Relaxed structures from a DFT study of the reaction B2H6(g) → BH3* + BH3(g) (dissociative adsorption) at the two atoms of one dimer (bare Si and bare Si) on otherwise Cl-covered Si(001)-2×1

They can include metastable forms and reference structures, such as a clean host or a free molecule. Learned potentials proposed many of the starting structures, and made any amorphous part.

A slab (BCl14H35Si112), relaxed in r2SCAN+rVV10 with the first 64 atoms held:
162
Lattice="15.3748 0 0 0 15.3748 0 0 0 27.5" pbc="T T F"
H 1.922 0.789 6
H 5.766 0.789 6
H 9.609 0.789 6
H 13.453 0.789 6
H 1.922 3.055 6
H 5.766 3.055 6
H 9.609 3.055 6
H 13.453 3.055 6
H 1.922 4.633 6
H 5.766 4.633 6
H 9.609 4.633 6
H 13.453 4.633 6
H 1.922 6.899 6
H 5.766 6.899 6
H 9.609 6.899 6
H 13.453 6.899 6
H 1.922 8.476 6
H 5.766 8.476 6
H 9.609 8.476 6
H 13.453 8.476 6
H 1.922 10.742 6
H 5.766 10.742 6
H 9.609 10.742 6
H 13.453 10.742 6
H 1.922 12.32 6
H 5.766 12.32 6
H 9.609 12.32 6
H 13.453 12.32 6
H 1.922 14.586 6
H 5.766 14.586 6
H 9.609 14.586 6
H 13.453 14.586 6
Si 1.922 1.922 6.968
Si 5.766 1.922 6.968
Si 9.609 1.922 6.968
Si 13.453 1.922 6.968
Si 1.922 5.766 6.968
Si 5.766 5.766 6.968
Si 9.609 5.766 6.968
Si 13.453 5.766 6.968
Si 1.922 9.609 6.968
Si 5.766 9.609 6.968
Si 9.609 9.609 6.968
Si 13.453 9.609 6.968
Si 1.922 13.453 6.968
Si 5.766 13.453 6.968
Si 9.609 13.453 6.968
Si 13.453 13.453 6.968
Si 0 1.922 8.327
Si 3.844 1.922 8.327
Si 7.687 1.922 8.327
Si 11.531 1.922 8.327
Si 0 5.766 8.327
Si 3.844 5.766 8.327
Si 7.687 5.766 8.327
Si 11.531 5.766 8.327
Si 0 9.609 8.327
Si 3.844 9.609 8.327
Si 7.687 9.609 8.327
Si 11.531 9.609 8.327
Si 0 13.453 8.327
Si 3.844 13.453 8.327
Si 7.687 13.453 8.327
Si 11.531 13.453 8.327
Si 3.876 0 9.685
Si 7.659 0 9.686
Si 11.56 0 9.686
Si 15.344 0 9.684
Si 3.874 3.844 9.684
Si 7.652 3.84 9.677
Si 11.566 3.84 9.678
Si 15.341 3.844 9.686
Si 3.877 7.687 9.687
Si 7.666 7.687 9.689
Si 11.557 7.687 9.689
Si 15.34 7.687 9.687
Si 3.874 11.531 9.684
Si 7.652 11.534 9.677
Si 11.566 11.534 9.678
Si 15.341 11.53 9.686
Si 9.609 3.83 10.94
Si 9.609 11.545 10.94
Si 1.922 0 10.964
Si 9.609 0 10.972
Si 1.921 3.843 10.964
Si 1.921 7.687 10.963
Si 9.612 7.687 10.985
Si 1.921 11.531 10.964
Si 5.769 0 11.121
Si 13.452 0 11.119
Si 5.767 3.843 11.118
Si 13.45 3.847 11.123
Si 5.773 7.687 11.121
Si 13.448 7.687 11.126
Si 5.766 11.532 11.118
Si 13.449 11.528 11.123
Si 1.922 1.922 12.286
Si 9.61 1.927 12.287
Si 9.622 5.733 12.273
Si 1.92 5.766 12.285
Si 1.92 9.609 12.285
Si 9.622 9.642 12.273
Si 9.61 13.448 12.287
Si 1.922 13.453 12.286
Si 5.768 1.923 12.519
Si 13.453 1.922 12.516
Si 5.769 5.764 12.519
Si 13.44 5.766 12.528
Si 5.769 9.611 12.519
Si 13.44 9.609 12.528
Si 5.768 13.452 12.519
Si 13.453 13.452 12.516
Si 0.093 1.922 13.767
Si 3.751 1.921 13.767
Si 7.783 1.923 13.773
Si 11.44 1.923 13.769
Si 7.795 5.72 13.758
Si 0.091 5.766 13.767
Si 3.75 5.765 13.766
Si 11.42 5.762 13.782
Si 0.09 9.608 13.767
Si 3.75 9.61 13.766
Si 11.42 9.612 13.782
Si 7.794 9.655 13.758
Si 0.093 13.452 13.767
Si 3.751 13.453 13.767
Si 7.783 13.451 13.773
Si 11.439 13.451 13.769
Si 8.537 7.687 14.771
Si 0.712 0 14.981
Si 3.132 0 14.981
Si 8.403 0 14.979
Si 10.821 0 14.977
Si 0.713 3.844 14.98
Si 3.131 3.843 14.979
Si 8.417 3.83 15.005
Si 10.834 3.838 14.998
Si 0.711 7.687 14.981
Si 3.134 7.687 14.979
Si 10.888 7.687 15.01
Si 0.713 11.53 14.98
Si 3.131 11.531 14.979
Si 8.416 11.545 15.005
Si 10.833 11.536 14.998
H 8.332 7.685 16.353
B 9.741 7.696 16.689
Cl 0.009 -0.001 16.916
Cl 3.837 0 16.915
Cl 7.702 0 16.916
Cl 11.522 0 16.914
Cl 0.016 3.842 16.917
Cl 3.833 3.843 16.915
Cl 7.691 3.878 16.933
Cl 11.552 3.852 16.929
Cl 3.877 7.688 16.904
Cl 15.354 7.687 16.908
Cl 0.016 11.531 16.918
Cl 3.833 11.531 16.915
Cl 7.689 11.499 16.932
Cl 11.553 11.525 16.928
H 9.724 6.658 17.282
H 9.72 8.748 17.258

A slab (BCl14H35Si112), relaxed in r2SCAN+rVV10 with the first 64 atoms held:
162
Lattice="15.3748 0 0 0 15.3748 0 0 0 27.5" pbc="T T F"
H 1.922 0.789 6
H 5.766 0.789 6
H 9.609 0.789 6
H 13.453 0.789 6
H 1.922 3.055 6
H 5.766 3.055 6
H 9.609 3.055 6
H 13.453 3.055 6
H 1.922 4.633 6
H 5.766 4.633 6
H 9.609 4.633 6
H 13.453 4.633 6
H 1.922 6.899 6
H 5.766 6.899 6
H 9.609 6.899 6
H 13.453 6.899 6
H 1.922 8.476 6
H 5.766 8.476 6
H 9.609 8.476 6
H 13.453 8.476 6
H 1.922 10.742 6
H 5.766 10.742 6
H 9.609 10.742 6
H 13.453 10.742 6
H 1.922 12.32 6
H 5.766 12.32 6
H 9.609 12.32 6
H 13.453 12.32 6
H 1.922 14.586 6
H 5.766 14.586 6
H 9.609 14.586 6
H 13.453 14.586 6
Si 1.922 1.922 6.968
Si 5.766 1.922 6.968
Si 9.609 1.922 6.968
Si 13.453 1.922 6.968
Si 1.922 5.766 6.968
Si 5.766 5.766 6.968
Si 9.609 5.766 6.968
Si 13.453 5.766 6.968
Si 1.922 9.609 6.968
Si 5.766 9.609 6.968
Si 9.609 9.609 6.968
Si 13.453 9.609 6.968
Si 1.922 13.453 6.968
Si 5.766 13.453 6.968
Si 9.609 13.453 6.968
Si 13.453 13.453 6.968
Si 0 1.922 8.327
Si 3.844 1.922 8.327
Si 7.687 1.922 8.327
Si 11.531 1.922 8.327
Si 0 5.766 8.327
Si 3.844 5.766 8.327
Si 7.687 5.766 8.327
Si 11.531 5.766 8.327
Si 0 9.609 8.327
Si 3.844 9.609 8.327
Si 7.687 9.609 8.327
Si 11.531 9.609 8.327
Si 0 13.453 8.327
Si 3.844 13.453 8.327
Si 7.687 13.453 8.327
Si 11.531 13.453 8.327
Si 3.875 0 9.684
Si 7.659 0 9.686
Si 11.559 0.001 9.685
Si 15.342 0 9.685
Si 3.878 3.845 9.684
Si 7.653 3.84 9.678
Si 11.566 3.841 9.676
Si 15.345 3.844 9.684
Si 3.877 7.687 9.687
Si 7.66 7.687 9.69
Si 11.552 7.687 9.689
Si 15.341 7.688 9.687
Si 3.878 11.53 9.685
Si 7.653 11.534 9.678
Si 11.566 11.535 9.677
Si 15.345 11.531 9.685
Si 9.61 3.829 10.939
Si 9.609 11.544 10.94
Si 1.922 0 10.964
Si 9.609 -0.001 10.972
Si 1.924 3.845 10.964
Si 1.922 7.687 10.961
Si 9.606 7.686 10.984
Si 1.923 11.531 10.964
Si 5.766 0 11.119
Si 13.45 0.001 11.12
Si 5.77 3.846 11.122
Si 13.452 3.843 11.118
Si 5.769 7.686 11.127
Si 13.445 7.687 11.121
Si 5.77 11.528 11.123
Si 13.452 11.533 11.118
Si 1.923 1.922 12.284
Si 9.608 1.926 12.287
Si 9.596 5.732 12.271
Si 1.923 5.767 12.285
Si 1.923 9.608 12.285
Si 9.595 9.64 12.271
Si 9.608 13.447 12.286
Si 1.922 13.452 12.286
Si 5.766 1.922 12.515
Si 13.451 1.923 12.518
Si 5.78 5.765 12.529
Si 13.448 5.763 12.518
Si 5.778 9.608 12.529
Si 13.45 9.612 12.517
Si 5.765 13.452 12.515
Si 13.45 13.452 12.517
Si 0.092 1.921 13.764
Si 3.751 1.923 13.766
Si 7.779 1.923 13.769
Si 11.435 1.924 13.772
Si 11.423 5.721 13.757
Si 0.092 5.765 13.765
Si 3.753 5.767 13.766
Si 7.799 5.764 13.781
Si 0.091 9.61 13.763
Si 3.753 9.608 13.767
Si 7.799 9.613 13.782
Si 11.421 9.655 13.755
Si 0.093 13.453 13.765
Si 3.75 13.453 13.766
Si 7.779 13.451 13.769
Si 11.436 13.451 13.77
Si 10.678 7.687 14.77
Si 0.712 0 14.98
Si 3.131 0.001 14.979
Si 8.397 0 14.978
Si 10.816 0 14.978
Si 0.712 3.843 14.978
Si 3.13 3.845 14.979
Si 8.385 3.839 14.995
Si 10.802 3.83 15.004
Si 0.708 7.688 14.978
Si 3.132 7.687 14.983
Si 8.325 7.688 15.014
Si 0.713 11.532 14.977
Si 3.131 11.531 14.979
Si 8.385 11.537 14.998
Si 10.802 11.545 15.002
H 10.886 7.694 16.352
B 9.483 7.66 16.687
Cl 0.01 -0.001 16.916
Cl 3.833 0.004 16.914
Cl 11.518 -0.001 16.913
Cl 0.007 3.841 16.914
Cl 3.826 3.842 16.917
Cl 7.664 3.845 16.924
Cl 11.529 3.873 16.931
Cl 3.855 7.688 16.914
Cl 15.343 7.688 16.903
Cl 0.008 11.532 16.912
Cl 3.83 11.533 16.916
Cl 7.669 11.519 16.93
Cl 11.528 11.49 16.929
Cl 7.699 15.373 16.914
H 9.504 6.591 17.225
H 9.496 8.679 17.311
